Relaxed surfaces of P2Ni3 (I4/mmm)

Miller indices refer to the conventional cell with roughly a = 3.7 Å, c = 19.5 Å. A slab's termination, or an adsorbate's site, needn't be the most stable one. Unless it was free, the lattice is the bulk crystal's, which may come from another functional.

A (001) slab (6 Ni and 4 P atoms), relaxed in RPBE:
10
Lattice="3.7711 0 0 0 3.7711 0 0 0 21.5942" pbc="T T F"
P 0 0 6.943
Ni 1.886 0 8.16
Ni 0 1.886 8.16
P 1.886 1.886 9.461
Ni 1.886 0 10.797
Ni 0 1.886 10.797
P 0 0 12.133
Ni 1.886 0 13.434
Ni 0 1.886 13.434
P 1.886 1.886 14.651

A (001) slab with CO2H added as an adsorbate (1 C, 1 H, 24 Ni, 2 O and 16 P atoms), relaxed in RPBE with the first 24 atoms held:
44
Lattice="7.5422 0 0 0 7.5422 0 0 0 21.5942" pbc="T T F"
P 0 0 5.693
P 3.771 0 5.693
P 0 3.771 5.693
P 3.771 3.771 5.693
Ni 1.886 0 6.91
Ni 5.657 0 6.91
Ni 0 1.886 6.91
Ni 3.771 1.886 6.91
Ni 1.886 3.771 6.91
Ni 5.657 3.771 6.91
Ni 0 5.657 6.91
Ni 3.771 5.657 6.91
P 1.886 1.886 8.211
P 5.657 1.886 8.211
P 1.886 5.657 8.211
P 5.657 5.657 8.211
Ni 1.886 0 9.547
Ni 5.657 0 9.547
Ni 0 1.886 9.547
Ni 3.771 1.886 9.547
Ni 1.886 3.771 9.547
Ni 5.657 3.771 9.547
Ni 0 5.657 9.547
Ni 3.771 5.657 9.547
P 3.776 0.006 10.874
P 7.538 0.003 10.873
P 3.776 3.765 10.874
P 7.538 3.768 10.873
Ni 1.886 0.01 12.176
Ni 5.658 0.007 12.182
Ni 3.78 1.886 12.185
Ni 7.54 1.885 12.179
Ni 1.886 3.761 12.177
Ni 5.658 3.764 12.182
Ni 3.778 5.657 12.169
Ni 7.528 5.657 12.181
P 1.886 1.885 13.393
P 5.662 1.885 13.404
P 1.885 5.657 13.369
P 5.653 5.657 13.403
C 1.846 5.67 15.287
H 3.775 5.651 15.259
O 0.792 5.687 15.876
O 3.042 5.662 15.914

A (001) slab with CO2H added as an adsorbate (1 C, 1 H, 24 Ni, 2 O and 16 P atoms), relaxed in RPBE with the first 24 atoms held:
44
Lattice="7.5422 0 0 0 7.5422 0 0 0 21.5942" pbc="T T F"
P 0 0 5.693
P 3.771 0 5.693
P 0 3.771 5.693
P 3.771 3.771 5.693
Ni 1.886 0 6.91
Ni 5.657 0 6.91
Ni 0 1.886 6.91
Ni 3.771 1.886 6.91
Ni 1.886 3.771 6.91
Ni 5.657 3.771 6.91
Ni 0 5.657 6.91
Ni 3.771 5.657 6.91
P 1.886 1.886 8.211
P 5.657 1.886 8.211
P 1.886 5.657 8.211
P 5.657 5.657 8.211
Ni 1.886 0 9.547
Ni 5.657 0 9.547
Ni 0 1.886 9.547
Ni 3.771 1.886 9.547
Ni 1.886 3.771 9.547
Ni 5.657 3.771 9.547
Ni 0 5.657 9.547
Ni 3.771 5.657 9.547
P 3.782 3.78 10.872
P 7.531 3.782 10.87
P 3.781 7.532 10.876
P 7.532 7.531 10.872
Ni 3.781 1.887 12.174
Ni 7.54 1.887 12.159
Ni 1.883 3.77 12.16
Ni 5.657 3.78 12.193
Ni 3.775 5.654 12.193
Ni 7.531 5.655 12.192
Ni 1.882 7.53 12.172
Ni 5.658 7.537 12.193
P 1.885 1.882 13.333
P 5.665 1.887 13.394
P 1.882 5.646 13.391
P 5.652 5.66 13.427
O 1.713 2.05 15.02
O 3.208 0.462 15.783
C 2.385 1.32 15.977
H 2.033 1.664 16.969
